Relaxed point defects in SnIrSe (P21)

Each is one defect in a periodic cell, named by the atoms that it adds and removes. Nearby atoms may have rearranged, and its site needn't be the most stable one. Unless it was free, the lattice is the bulk crystal's, which may come from another functional.

One interstitial Se atom (Ir16Se17Sn16, charge -1, atomic moments summing to 0.9 μB), loosely relaxed in r2SCAN:
49
Lattice="-3.746 6.3818 -5.8999 -3.746 -6.3818 -5.8999 -9.161 6.3818 6.0264" pbc="T T T"
Se -9.51 1.651 -9.571
Ir -7.36 0.911 -8.53
Sn -4.489 -3.226 -6.699
Sn -10.823 3.224 -6.574
Sn -4.376 3.168 -6.539
Se -7.84 1.772 -6.301
Ir -5.585 0.899 -6.083
Ir -8.481 4.103 -5.672
Se -6.155 -1.485 -5.495
Se -6.179 4.92 -5.492
Se -12.632 4.889 -5.403
Sn -3.268 -0.023 -5.144
Sn -9.646 0.131 -5.127
Sn -16.116 6.415 -5.015
Sn -9.655 6.364 -5.041
Se -5.761 1.631 -3.706
Se -12.201 1.73 -3.575
Se -12.25 8.011 -3.567
Sn -2.689 -3.196 -3.41
Sn -9.224 3.204 -3.349
Sn -2.763 3.167 -3.332
Ir -6.702 4.089 -3.267
Ir -6.684 -2.332 -3.226
Ir -13.164 4.078 -3.151
Ir -10.05 0.908 -2.554
Ir -3.643 0.854 -2.623
Sn -7.621 -0.081 -2.508
Ir -10.089 7.248 -2.525
Sn -7.599 6.329 -2.384
Sn -14.038 6.372 -2.407
Se -4.537 -1.535 -2.177
Se -4.564 4.894 -2.174
Se -10.999 4.851 -2.14
Sn -6.97 2.861 -1.008
Se -4.149 1.702 -0.359
Se -10.57 1.724 -0.296
Se -10.643 8.151 -0.281
Ir -1.845 0.893 -0.167
Ir -8.243 0.808 -0.138
Ir -8.318 7.381 -0.113
Ir -11.379 4.018 0.193
Ir -4.658 4.13 0.172
Ir -11.208 10.5 0.403
Se -9.566 5.442 0.89
Se -7.119 4.182 1.083
Sn -5.354 3.114 2.719
Ir -9.374 4.008 2.973
Sn -10.288 6.348 3.509
Se -7.195 4.889 3.956

Sn in place of one Ir atom (Ir15Se16Sn17, charge +1), loosely relaxed in r2SCAN:
48
Lattice="-3.746 6.3818 -5.8999 -3.746 -6.3818 -5.8999 -9.161 6.3818 6.0264" pbc="T T T"
Se -9.659 1.691 -9.647
Sn -7.334 0.856 -8.576
Sn -4.34 3.176 -6.662
Sn -4.349 -3.195 -6.645
Sn -10.785 3.159 -6.6
Se -7.815 1.682 -6.178
Ir -5.424 0.86 -6.065
Ir -8.44 4.08 -5.663
Se -6.14 -1.493 -5.489
Se -6.126 4.876 -5.47
Se -12.563 4.86 -5.428
Sn -16.044 6.298 -5.295
Sn -9.619 -0.059 -5.084
Sn -9.615 6.35 -5.081
Se -5.696 1.631 -3.675
Se -12.145 1.647 -3.636
Se -12.143 8.054 -3.641
Sn -2.695 -3.02 -3.367
Sn -2.668 3.163 -3.377
Sn -9.148 3.124 -3.339
Ir -6.681 -2.31 -3.231
Ir -13.072 4.038 -3.172
Ir -6.668 4.01 -3.226
Ir -3.566 0.882 -2.598
Ir -10.036 7.228 -2.551
Sn -7.531 -0.022 -2.471
Ir -10.035 0.856 -2.548
Sn -7.551 6.312 -2.481
Sn -13.696 6.324 -2.266
Se -4.552 -1.49 -2.15
Se -4.591 4.675 -2.105
Se -10.926 4.818 -2.111
Sn -7.069 3.144 -0.685
Se -10.502 1.715 -0.29
Se -4.073 1.676 -0.345
Se -10.504 8.068 -0.29
Ir -1.76 0.888 -0.191
Ir -8.224 0.86 -0.113
Ir -8.204 7.247 -0.127
Ir -4.71 4.027 0.263
Ir -11.125 4.079 0.294
Ir -11.115 10.419 0.285
Se -8.821 4.884 0.465
Sn -12.268 6.366 0.903
Sn -5.404 3.136 2.606
Ir -9.328 4.085 2.722
Sn -10.218 6.374 3.471
Se -7.194 4.83 3.79

Sn in place of one Ir atom (Ir15Se16Sn17, charge +3), relaxed in r2SCAN:
48
Lattice="-3.746 6.3818 -5.8999 -3.746 -6.3818 -5.8999 -9.161 6.3818 6.0264" pbc="T T T"
Se -9.438 1.637 -9.57
Ir -7.327 0.826 -8.49
Sn -4.597 -3.285 -6.839
Sn -10.772 3.161 -6.598
Sn -4.327 3.173 -6.587
Se -7.817 1.684 -6.244
Ir -5.519 0.87 -6.094
Ir -8.407 4.057 -5.695
Se -6.1 -1.503 -5.475
Se -6.126 4.877 -5.467
Se -12.577 4.882 -5.427
Sn -9.575 -0.055 -5.101
Sn -9.598 6.333 -5.118
Sn -16.086 6.325 -4.986
Se -5.726 1.638 -3.666
Se -12.141 1.635 -3.633
Se -12.15 8.033 -3.614
Sn -9.106 3.114 -3.363
Sn -2.749 3.182 -3.409
Ir -6.614 -2.345 -3.24
Ir -13.093 4.05 -3.178
Ir -6.635 4.04 -3.227
Sn -2.595 -3.271 -3.056
Ir -10.023 0.839 -2.578
Ir -3.558 0.858 -2.608
Ir -10.007 7.249 -2.605
Sn -7.525 -0.073 -2.464
Sn -7.511 6.34 -2.476
Se -10.89 4.861 -2.351
Sn -13.968 6.348 -2.43
Se -4.506 -1.547 -2.17
Se -4.516 4.834 -2.158
Sn -7.022 3.135 -0.708
Se -4.067 1.676 -0.367
Se -10.544 1.566 -0.338
Se -10.46 8.094 -0.333
Ir -1.774 0.847 -0.165
Ir -8.226 0.88 -0.112
Ir -8.187 7.275 -0.108
Ir -4.656 4.045 0.217
Sn -11.066 4.135 0.236
Ir -11.124 10.44 0.305
Se -8.667 4.905 0.556
Sn -12.35 6.644 0.879
Sn -5.364 3.149 2.574
Ir -9.34 4.01 2.81
Sn -10.205 6.325 3.508
Se -7.175 4.819 3.813

Sn in place of one Ir atom (Ir15Se16Sn17, charge -1), relaxed in r2SCAN:
48
Lattice="-3.746 6.3818 -5.8999 -3.746 -6.3818 -5.8999 -9.161 6.3818 6.0264" pbc="T T T"
Se -9.44 1.638 -9.577
Ir -7.31 0.843 -8.494
Sn -4.52 -3.314 -6.825
Sn -10.776 3.15 -6.595
Sn -4.323 3.186 -6.561
Se -7.843 1.679 -6.25
Ir -5.532 0.907 -6.068
Ir -8.425 4.056 -5.67
Se -6.11 -1.508 -5.49
Se -12.551 4.889 -5.44
Se -6.128 4.869 -5.447
Sn -9.622 -0.053 -5.103
Sn -9.587 6.346 -5.095
Sn -16.059 6.387 -5.023
Se -5.736 1.66 -3.653
Se -12.174 1.634 -3.629
Se -12.17 8.054 -3.57
Sn -9.125 3.101 -3.353
Sn -2.721 3.203 -3.371
Sn -2.575 -3.263 -3.213
Ir -6.609 -2.338 -3.234
Ir -6.67 4.045 -3.2
Ir -13.128 4.07 -3.223
Ir -9.973 0.805 -2.605
Ir -3.577 0.901 -2.603
Ir -10.01 7.253 -2.586
Sn -7.527 6.348 -2.468
Sn -7.505 -0.059 -2.444
Sn -13.97 6.356 -2.392
Se -10.917 4.868 -2.344
Se -4.462 -1.567 -2.183
Se -4.528 4.849 -2.143
Sn -7.061 3.168 -0.666
Se -10.516 1.614 -0.369
Se -4.1 1.688 -0.345
Se -10.497 8.125 -0.306
Ir -1.806 0.84 -0.17
Ir -8.178 0.86 -0.093
Ir -8.212 7.256 -0.124
Ir -4.679 4.055 0.246
Sn -11.343 4.159 0.233
Ir -11.109 10.48 0.321
Se -8.819 4.865 0.555
Sn -12.336 6.624 0.903
Sn -5.357 3.152 2.597
Ir -9.282 4.005 2.921
Sn -10.241 6.307 3.513
Se -7.107 4.834 3.813

Sn in place of one Ir atom (Ir15Se16Sn17, charge +2, atomic moments summing to 0.8 μB), relaxed in r2SCAN:
48
Lattice="-3.746 6.3818 -5.8999 -3.746 -6.3818 -5.8999 -9.161 6.3818 6.0264" pbc="T T T"
Se -9.667 1.683 -9.642
Sn -7.371 0.836 -8.526
Sn -4.343 3.168 -6.652
Sn -4.347 -3.199 -6.648
Sn -10.79 3.163 -6.595
Se -7.807 1.69 -6.153
Ir -5.425 0.848 -6.06
Ir -8.436 4.08 -5.655
Se -6.128 -1.493 -5.485
Se -6.126 4.876 -5.476
Se -12.564 4.873 -5.423
Sn -16.038 6.315 -5.344
Sn -9.632 -0.055 -5.076
Sn -9.62 6.354 -5.081
Se -5.686 1.628 -3.669
Se -12.145 1.648 -3.637
Se -12.145 8.051 -3.645
Sn -2.702 -3.009 -3.374
Sn -2.648 3.139 -3.384
Sn -9.147 3.13 -3.324
Ir -6.681 -2.309 -3.236
Ir -13.064 4.038 -3.174
Ir -6.661 4.021 -3.23
Ir -3.557 0.866 -2.596
Ir -10.044 7.237 -2.554
Sn -7.533 -0.023 -2.471
Ir -10.038 0.855 -2.55
Sn -7.566 6.312 -2.482
Sn -13.692 6.325 -2.266
Se -4.552 -1.504 -2.143
Se -4.581 4.659 -2.122
Se -10.93 4.83 -2.105
Sn -7.072 3.156 -0.68
Se -10.496 1.722 -0.295
Se -4.07 1.678 -0.35
Se -10.504 8.077 -0.298
Ir -1.755 0.882 -0.19
Ir -8.222 0.867 -0.116
Ir -8.209 7.249 -0.128
Ir -4.697 4.042 0.246
Ir -11.128 4.071 0.287
Ir -11.114 10.428 0.289
Se -8.824 4.887 0.475
Sn -12.262 6.366 0.895
Sn -5.404 3.141 2.595
Ir -9.332 4.066 2.727
Sn -10.213 6.367 3.462
Se -7.2 4.83 3.789

Sn in place of one Se atom (Ir16Se15Sn17, charge -2), loosely relaxed in r2SCAN:
48
Lattice="-3.746 6.3818 -5.8999 -3.746 -6.3818 -5.8999 -9.161 6.3818 6.0264" pbc="T T T"
Se -9.463 1.659 -9.578
Ir -7.293 0.837 -8.531
Sn -4.339 -3.203 -6.644
Sn -10.768 3.171 -6.609
Sn -4.349 3.18 -6.644
Se -7.815 1.702 -6.252
Ir -5.498 0.886 -6.064
Ir -8.476 4.031 -5.557
Se -6.142 -1.508 -5.469
Se -6.178 4.874 -5.495
Se -12.571 4.881 -5.426
Sn -9.601 -0.019 -5.093
Sn -9.606 6.346 -5.081
Sn -16.071 6.365 -5.027
Se -5.714 1.673 -3.669
Se -12.154 1.662 -3.615
Se -12.15 8.039 -3.622
Sn -2.695 -3.21 -3.352
Sn -2.675 3.211 -3.375
Ir -6.731 -2.371 -3.26
Sn -9.145 3.142 -3.248
Ir -6.66 4.04 -3.182
Ir -13.082 4.086 -3.163
Ir -3.553 0.931 -2.616
Sn -7.521 -0.061 -2.47
Ir -10.027 0.847 -2.545
Sn -7.523 6.345 -2.464
Ir -10.03 7.245 -2.545
Sn -13.975 6.369 -2.399
Se -4.517 4.871 -2.158
Sn -4.516 -1.471 -2.144
Se -10.957 4.844 -2.079
Sn -7.062 3.165 -0.681
Se -4.076 1.704 -0.351
Se -10.528 1.687 -0.285
Se -10.524 8.083 -0.285
Ir -1.761 0.89 -0.183
Ir -8.212 0.872 -0.116
Ir -8.209 7.27 -0.119
Ir -4.742 4.055 0.221
Ir -11.132 4.061 0.298
Ir -11.139 10.47 0.291
Se -8.836 4.888 0.481
Sn -12.313 6.36 0.906
Sn -5.435 3.151 2.575
Ir -9.342 4.054 2.735
Sn -10.26 6.346 3.483
Se -7.219 4.842 3.801

Sn in place of one Se atom (Ir16Se15Sn17, charge -1, atomic moments summing to 0.8 μB), loosely relaxed in r2SCAN:
48
Lattice="-3.746 6.3818 -5.8999 -3.746 -6.3818 -5.8999 -9.161 6.3818 6.0264" pbc="T T T"
Se -9.471 1.659 -9.58
Ir -7.317 0.863 -8.512
Sn -4.344 -3.197 -6.643
Sn -10.771 3.171 -6.6
Sn -4.347 3.178 -6.644
Se -7.822 1.697 -6.232
Ir -5.506 0.885 -6.065
Ir -8.47 4.026 -5.562
Se -6.143 -1.505 -5.467
Se -6.173 4.876 -5.497
Se -12.575 4.883 -5.421
Sn -9.612 -0.024 -5.091
Sn -9.614 6.341 -5.075
Sn -16.073 6.367 -5.026
Se -5.704 1.669 -3.667
Se -12.148 1.662 -3.619
Se -12.153 8.036 -3.619
Sn -2.641 -3.239 -3.391
Sn -2.675 3.207 -3.374
Ir -6.725 -2.373 -3.262
Sn -9.141 3.144 -3.24
Ir -6.65 4.046 -3.186
Ir -13.085 4.079 -3.161
Ir -3.536 0.917 -2.613
Sn -7.534 -0.056 -2.477
Ir -10.032 0.847 -2.538
Sn -7.526 6.344 -2.464
Ir -10.031 7.245 -2.545
Sn -13.983 6.361 -2.395
Se -4.495 4.865 -2.17
Sn -4.557 -1.459 -2.119
Se -10.96 4.848 -2.088
Sn -7.061 3.161 -0.683
Se -4.08 1.7 -0.351
Se -10.526 1.69 -0.286
Se -10.524 8.086 -0.29
Ir -1.766 0.889 -0.185
Ir -8.216 0.869 -0.115
Ir -8.215 7.271 -0.12
Ir -4.739 4.058 0.221
Ir -11.135 4.069 0.289
Ir -11.143 10.465 0.295
Se -8.837 4.893 0.474
Sn -12.312 6.366 0.897
Sn -5.44 3.153 2.575
Ir -9.328 4.06 2.726
Sn -10.235 6.351 3.487
Se -7.216 4.845 3.807

Ir in place of one Sn atom (Ir17Se16Sn15, charge +1), relaxed in r2SCAN:
48
Lattice="-3.746 6.3818 -5.8999 -3.746 -6.3818 -5.8999 -9.161 6.3818 6.0264" pbc="T T T"
Se -9.449 1.649 -9.563
Ir -7.314 0.871 -8.56
Sn -4.347 -3.182 -6.666
Sn -4.356 3.178 -6.654
Sn -10.788 3.161 -6.595
Se -7.81 1.676 -6.294
Ir -5.505 0.865 -6.097
Ir -8.426 4.059 -5.66
Se -6.134 -1.496 -5.488
Se -6.091 4.869 -5.463
Se -12.574 4.869 -5.417
Sn -9.611 -0.032 -5.117
Sn -9.601 6.343 -5.079
Ir -15.95 6.529 -5.049
Se -5.69 1.627 -3.681
Se -12.157 1.654 -3.621
Se -12.147 8.031 -3.625
Sn -2.693 -3.202 -3.363
Sn -2.69 3.167 -3.384
Sn -9.134 3.128 -3.299
Ir -6.635 -2.331 -3.227
Ir -6.645 4.024 -3.233
Ir -13.096 4.061 -3.169
Ir -3.536 0.863 -2.598
Sn -7.534 -0.046 -2.461
Ir -10.045 0.84 -2.536
Sn -7.529 6.315 -2.467
Sn -13.979 6.354 -2.454
Ir -10.018 7.248 -2.542
Se -4.516 4.807 -2.17
Se -4.498 -1.533 -2.149
Se -10.96 4.823 -2.09
Sn -7.052 3.14 -0.688
Se -3.992 1.677 -0.327
Se -10.533 8.114 -0.285
Ir -1.65 0.864 -0.173
Se -10.631 1.558 -0.231
Ir -8.237 0.851 -0.104
Ir -8.218 7.256 -0.123
Ir -4.68 4.042 0.237
Ir -11.155 4.055 0.306
Ir -11.175 10.529 0.295
Se -8.847 4.863 0.468
Sn -12.302 6.371 0.863
Sn -5.381 3.146 2.591
Ir -9.351 4.042 2.726
Sn -10.203 6.341 3.475
Se -7.223 4.829 3.787

Ir in place of one Sn atom (Ir17Se16Sn15, charge +3), relaxed in r2SCAN:
48
Lattice="-3.746 6.3818 -5.8999 -3.746 -6.3818 -5.8999 -9.161 6.3818 6.0264" pbc="T T T"
Se -9.447 1.671 -9.591
Ir -7.255 1.092 -8.575
Sn -4.347 -3.222 -6.686
Sn -4.39 3.157 -6.653
Sn -10.788 3.141 -6.602
Se -7.813 1.644 -6.254
Ir -5.503 0.866 -6.1
Ir -8.42 4.031 -5.673
Se -6.124 -1.49 -5.497
Se -6.144 4.902 -5.48
Se -12.582 4.863 -5.444
Sn -9.632 -0.072 -5.092
Sn -16.043 6.348 -5.095
Sn -9.606 6.324 -5.078
Se -5.696 1.636 -3.684
Se -12.155 1.656 -3.625
Se -12.119 8.007 -3.635
Sn -2.697 3.177 -3.393
Ir -6.617 -2.345 -3.262
Sn -9.133 3.155 -3.303
Ir -2.768 -3.05 -3.171
Ir -13.096 4.047 -3.181
Ir -6.615 4.047 -3.239
Ir -3.563 0.878 -2.606
Sn -7.537 -0.059 -2.487
Ir -10.04 0.867 -2.542
Sn -7.509 6.328 -2.46
Ir -10.01 7.221 -2.541
Sn -13.93 6.362 -2.419
Se -4.457 -1.623 -2.203
Se -4.484 4.855 -2.175
Se -10.964 4.82 -2.051
Sn -7.026 3.121 -0.706
Se -4.062 1.683 -0.353
Se -10.489 1.699 -0.277
Se -10.531 8.077 -0.301
Ir -1.75 0.858 -0.173
Ir -8.216 0.834 -0.123
Ir -8.243 7.224 -0.108
Ir -4.682 4.05 0.226
Ir -11.151 10.435 0.264
Ir -11.168 3.996 0.474
Se -8.852 4.878 0.468
Sn -12.313 6.369 0.884
Sn -5.39 3.131 2.573
Ir -9.458 4.044 2.688
Sn -10.229 6.376 3.468
Se -7.246 4.831 3.759

Ir in place of one Sn atom (Ir17Se16Sn15, charge -1), loosely relaxed in r2SCAN:
48
Lattice="-3.746 6.3818 -5.8999 -3.746 -6.3818 -5.8999 -9.161 6.3818 6.0264" pbc="T T T"
Se -9.501 1.653 -9.502
Ir -7.412 0.903 -8.511
Sn -4.324 -3.233 -6.642
Sn -10.794 3.158 -6.576
Sn -4.339 3.152 -6.625
Se -7.824 1.67 -6.247
Ir -5.512 0.834 -6.138
Ir -8.436 4.068 -5.646
Se -6.136 -1.521 -5.493
Se -12.548 4.854 -5.398
Se -6.081 4.86 -5.439
Sn -9.621 -0.039 -5.09
Sn -9.571 6.372 -5.082
Ir -15.918 6.542 -4.999
Se -5.771 1.632 -3.72
Se -12.189 1.617 -3.587
Se -12.16 8.021 -3.614
Sn -2.717 -3.211 -3.353
Sn -2.704 3.112 -3.391
Sn -9.17 3.123 -3.293
Ir -6.667 -2.333 -3.215
Ir -6.687 4.017 -3.216
Ir -13.116 4.021 -3.149
Ir -3.612 0.808 -2.703
Sn -14.104 6.329 -2.585
Sn -7.553 -0.032 -2.481
Ir -10.071 0.831 -2.517
Ir -10.028 7.244 -2.527
Sn -7.551 6.309 -2.444
Se -4.52 -1.532 -2.156
Se -4.538 4.793 -2.165
Se -10.983 4.82 -2.073
Sn -7.051 3.123 -0.683
Se -3.947 1.654 -0.375
Se -10.538 8.089 -0.276
Se -10.594 1.531 -0.177
Ir -8.2 0.835 -0.116
Ir -1.602 0.845 -0.054
Ir -8.229 7.248 -0.104
Ir -4.694 4.029 0.247
Ir -11.152 4.053 0.326
Ir -11.127 10.494 0.332
Se -8.846 4.856 0.503
Sn -12.339 6.35 0.836
Sn -5.405 3.146 2.603
Ir -9.379 4.048 2.768
Sn -10.272 6.34 3.573
Se -7.241 4.829 3.825

Ir in place of one Sn atom (Ir17Se16Sn15, charge -3), loosely relaxed in r2SCAN:
48
Lattice="-3.746 6.3818 -5.8999 -3.746 -6.3818 -5.8999 -9.161 6.3818 6.0264" pbc="T T T"
Se -9.42 1.666 -9.598
Ir -7.281 0.97 -8.549
Sn -4.38 3.161 -6.669
Sn -4.413 -3.208 -6.649
Sn -10.785 3.163 -6.589
Se -7.831 1.694 -6.267
Ir -5.519 0.881 -6.086
Ir -8.451 4.049 -5.658
Se -6.168 -1.499 -5.48
Se -6.149 4.877 -5.484
Se -12.579 4.88 -5.42
Sn -9.63 -0.04 -5.087
Sn -9.606 6.347 -5.106
Sn -16.055 6.39 -5.034
Se -5.699 1.64 -3.677
Se -12.164 1.637 -3.597
Se -12.143 8.043 -3.596
Ir -2.599 -3.026 -3.36
Sn -2.707 3.152 -3.379
Sn -9.137 3.147 -3.318
Ir -6.623 -2.351 -3.209
Ir -13.121 4.058 -3.17
Ir -6.648 4.059 -3.203
Ir -9.989 0.85 -2.558
Ir -3.537 0.833 -2.64
Ir -9.997 7.24 -2.568
Sn -7.509 6.356 -2.455
Sn -7.49 -0.052 -2.444
Sn -13.988 6.378 -2.426
Se -4.331 -1.754 -2.274
Se -4.482 4.872 -2.187
Se -10.956 4.827 -2.139
Sn -7.113 3.204 -0.673
Se -4.097 1.679 -0.38
Se -10.542 1.697 -0.298
Se -10.536 8.069 -0.297
Ir -1.785 0.868 -0.188
Ir -8.215 0.886 -0.108
Ir -8.218 7.259 -0.107
Ir -11.279 4.035 0.192
Ir -4.76 4.051 0.203
Ir -11.148 10.449 0.332
Se -8.924 4.847 0.529
Sn -12.344 6.319 0.857
Sn -5.361 3.149 2.574
Ir -9.225 4.004 2.871
Sn -10.241 6.251 3.518
Se -7.106 4.832 3.816

Ir in place of one Sn atom (Ir17Se16Sn15, charge +2, atomic moments summing to 0.9 μB), relaxed in r2SCAN:
48
Lattice="-3.746 6.3818 -5.8999 -3.746 -6.3818 -5.8999 -9.161 6.3818 6.0264" pbc="T T T"
Se -9.427 1.655 -9.605
Ir -7.258 1.002 -8.559
Sn -4.347 -3.224 -6.684
Sn -4.386 3.161 -6.656
Sn -10.789 3.149 -6.602
Se -7.814 1.661 -6.252
Ir -5.503 0.867 -6.1
Ir -8.424 4.041 -5.664
Se -6.121 -1.495 -5.493
Se -6.14 4.899 -5.486
Se -12.587 4.865 -5.443
Sn -9.622 -0.054 -5.086
Sn -9.605 6.329 -5.082
Sn -16.035 6.365 -5.066
Se -5.695 1.635 -3.688
Se -12.15 1.651 -3.629
Se -12.128 8.003 -3.638
Sn -2.697 3.176 -3.397
Ir -6.616 -2.349 -3.252
Sn -9.129 3.161 -3.3
Ir -2.803 -3.084 -3.19
Ir -13.091 4.044 -3.174
Ir -6.614 4.057 -3.236
Ir -10.024 0.866 -2.553
Ir -3.561 0.879 -2.611
Sn -7.526 -0.06 -2.487
Sn -7.506 6.339 -2.466
Ir -10.007 7.23 -2.546
Sn -13.931 6.359 -2.423
Se -4.442 -1.63 -2.203
Se -4.477 4.861 -2.171
Se -10.961 4.819 -2.047
Sn -7.029 3.135 -0.704
Se -4.067 1.683 -0.35
Se -10.504 1.683 -0.283
Se -10.533 8.073 -0.3
Ir -1.753 0.863 -0.186
Ir -8.208 0.843 -0.131
Ir -8.236 7.231 -0.116
Ir -4.682 4.062 0.229
Ir -11.159 10.435 0.269
Ir -11.179 4.007 0.467
Se -8.857 4.878 0.471
Sn -12.314 6.372 0.887
Sn -5.394 3.141 2.571
Ir -9.476 4.043 2.697
Sn -10.23 6.376 3.47
Se -7.252 4.834 3.762

Ir in place of one Sn atom (Ir17Se16Sn15, charge +4, atomic moments summing to 0.9 μB), relaxed in r2SCAN:
48
Lattice="-3.746 6.3818 -5.8999 -3.746 -6.3818 -5.8999 -9.161 6.3818 6.0264" pbc="T T T"
Se -9.435 1.679 -9.589
Ir -7.242 1.117 -8.569
Sn -4.35 -3.233 -6.688
Sn -10.79 3.138 -6.596
Sn -4.39 3.152 -6.618
Se -7.811 1.649 -6.251
Ir -5.507 0.857 -6.096
Ir -8.42 4.03 -5.685
Se -6.125 -1.493 -5.498
Se -6.151 4.912 -5.483
Se -12.589 4.864 -5.44
Sn -9.634 -0.073 -5.097
Sn -16.048 6.349 -5.096
Sn -9.612 6.32 -5.081
Se -5.695 1.626 -3.672
Se -12.157 1.659 -3.625
Se -12.118 8.005 -3.631
Sn -2.697 3.177 -3.385
Ir -6.609 -2.346 -3.265
Sn -9.136 3.148 -3.311
Ir -6.611 4.039 -3.253
Ir -2.749 -3.039 -3.176
Ir -13.092 4.047 -3.182
Ir -3.564 0.876 -2.592
Sn -7.54 -0.065 -2.484
Ir -10.048 0.858 -2.541
Sn -7.511 6.324 -2.468
Ir -10.012 7.22 -2.538
Sn -13.927 6.362 -2.419
Se -4.451 -1.613 -2.219
Se -4.487 4.856 -2.181
Se -10.961 4.818 -2.056
Sn -7.017 3.121 -0.695
Se -10.489 1.712 -0.288
Se -4.063 1.684 -0.346
Se -10.532 8.083 -0.304
Ir -1.75 0.851 -0.166
Ir -8.234 0.832 -0.122
Ir -8.247 7.223 -0.108
Ir -4.68 4.046 0.226
Ir -11.159 10.433 0.264
Ir -11.168 3.989 0.466
Se -8.85 4.891 0.466
Sn -12.309 6.372 0.887
Sn -5.384 3.128 2.576
Ir -9.454 4.041 2.672
Sn -10.229 6.38 3.464
Se -7.253 4.829 3.756

Ir in place of one Sn atom (Ir17Se16Sn15, charge -2, atomic moments summing to 0.9 μB), loosely relaxed in r2SCAN:
48
Lattice="-3.746 6.3818 -5.8999 -3.746 -6.3818 -5.8999 -9.161 6.3818 6.0264" pbc="T T T"
Se -9.504 1.653 -9.503
Ir -7.416 0.903 -8.506
Sn -4.324 -3.232 -6.644
Sn -10.791 3.159 -6.575
Sn -4.334 3.158 -6.627
Se -7.822 1.682 -6.243
Ir -5.508 0.844 -6.142
Ir -8.439 4.07 -5.642
Se -6.137 -1.521 -5.5
Se -12.545 4.85 -5.402
Se -6.063 4.87 -5.423
Sn -9.619 -0.044 -5.09
Sn -9.567 6.381 -5.091
Ir -15.914 6.509 -4.972
Se -5.775 1.638 -3.721
Se -12.193 1.617 -3.585
Se -12.165 8.024 -3.62
Sn -2.722 -3.215 -3.363
Sn -2.707 3.125 -3.386
Sn -9.173 3.125 -3.294
Ir -6.656 -2.333 -3.2
Ir -6.7 4.015 -3.21
Ir -13.11 4.018 -3.142
Ir -3.613 0.808 -2.718
Sn -14.108 6.326 -2.588
Sn -7.553 -0.032 -2.484
Ir -10.068 0.833 -2.527
Ir -10.031 7.242 -2.536
Sn -7.553 6.311 -2.444
Se -4.507 -1.529 -2.157
Se -4.54 4.793 -2.165
Se -10.979 4.825 -2.08
Sn -7.047 3.125 -0.682
Se -3.944 1.661 -0.381
Se -10.537 8.082 -0.279
Se -10.608 1.524 -0.184
Ir -8.199 0.84 -0.124
Ir -1.604 0.855 -0.054
Ir -8.226 7.249 -0.103
Ir -11.148 4.05 0.32
Ir -4.702 4.023 0.263
Ir -11.12 10.465 0.342
Se -8.839 4.855 0.505
Sn -12.343 6.343 0.83
Sn -5.403 3.153 2.613
Ir -9.393 4.047 2.762
Sn -10.279 6.338 3.578
Se -7.245 4.828 3.822

Ir in place of one Sn atom (Ir17Se16Sn15, charge -4, atomic moments summing to 0.9 μB), loosely relaxed in r2SCAN:
48
Lattice="-3.746 6.3818 -5.8999 -3.746 -6.3818 -5.8999 -9.161 6.3818 6.0264" pbc="T T T"
Se -9.411 1.669 -9.588
Ir -7.264 0.948 -8.539
Sn -4.379 3.163 -6.661
Sn -4.421 -3.213 -6.647
Sn -10.79 3.167 -6.586
Se -7.846 1.692 -6.274
Ir -5.527 0.887 -6.08
Ir -8.459 4.049 -5.658
Se -6.174 -1.496 -5.47
Se -6.154 4.88 -5.486
Se -12.578 4.892 -5.411
Sn -9.635 -0.046 -5.086
Sn -9.6 6.355 -5.114
Sn -16.048 6.389 -5.02
Se -5.72 1.641 -3.669
Se -12.167 1.638 -3.594
Se -12.142 8.047 -3.592
Ir -2.569 -3.04 -3.365
Sn -2.708 3.139 -3.381
Sn -9.141 3.156 -3.318
Ir -6.629 -2.358 -3.195
Ir -13.129 4.058 -3.165
Ir -6.656 4.061 -3.204
Ir -3.548 0.815 -2.671
Ir -9.988 0.856 -2.564
Ir -9.993 7.241 -2.575
Sn -7.501 6.369 -2.459
Sn -7.491 -0.059 -2.442
Sn -13.979 6.382 -2.413
Se -4.316 -1.763 -2.29
Se -4.488 4.871 -2.189
Se -10.954 4.832 -2.143
Sn -7.114 3.209 -0.674
Se -4.081 1.676 -0.379
Se -10.543 1.697 -0.295
Se -10.542 8.064 -0.299
Ir -1.758 0.851 -0.193
Ir -8.21 0.89 -0.12
Ir -8.22 7.258 -0.109
Ir -11.29 4.042 0.183
Ir -4.765 4.05 0.197
Ir -11.146 10.45 0.334
Se -8.932 4.851 0.532
Sn -12.358 6.314 0.848
Sn -5.357 3.154 2.573
Ir -9.214 4.011 2.883
Sn -10.253 6.255 3.511
Se -7.1 4.843 3.822

Ir in place of one Se atom (Ir17Se15Sn16, charge +1, atomic moments summing to 1.9 μB), loosely relaxed in r2SCAN:
48
Lattice="-3.746 6.3818 -5.8999 -3.746 -6.3818 -5.8999 -9.161 6.3818 6.0264" pbc="T T T"
Se -9.445 1.618 -9.592
Ir -7.321 0.863 -8.505
Sn -4.329 -3.227 -6.661
Sn -4.325 3.156 -6.674
Sn -10.784 3.168 -6.577
Se -7.829 1.666 -6.232
Ir -5.514 0.882 -6.1
Ir -8.429 4.056 -5.654
Se -6.128 -1.495 -5.498
Se -6.139 4.883 -5.531
Se -12.58 4.885 -5.426
Sn -9.62 -0.051 -5.078
Sn -9.608 6.374 -5.095
Sn -16.048 6.35 -5.015
Se -5.718 1.665 -3.702
Se -12.154 1.639 -3.623
Se -12.154 8.039 -3.628
Sn -2.676 3.116 -3.379
Sn -2.728 -3.154 -3.337
Ir -6.59 -2.306 -3.251
Sn -9.158 3.143 -3.308
Ir -6.648 4.042 -3.235
Ir -13.092 4.054 -3.17
Ir -3.633 0.781 -2.583
Sn -7.501 -0.019 -2.478
Ir -10.024 0.844 -2.548
Sn -7.536 6.328 -2.471
Ir -10.029 7.241 -2.545
Sn -13.978 6.357 -2.432
Se -4.507 4.811 -2.175
Ir -4.507 -1.592 -2.133
Se -10.965 4.84 -2.099
Sn -7.058 3.174 -0.695
Se -10.521 1.685 -0.287
Se -4.048 1.722 -0.345
Se -10.525 8.066 -0.282
Ir -1.76 0.871 -0.184
Ir -8.209 0.876 -0.13
Ir -8.217 7.249 -0.123
Ir -4.694 4.054 0.23
Ir -11.146 4.051 0.291
Ir -11.139 10.435 0.301
Se -8.841 4.885 0.473
Sn -12.345 6.317 0.875
Sn -5.381 3.15 2.596
Ir -9.336 4.052 2.725
Sn -10.231 6.326 3.5
Se -7.204 4.83 3.807
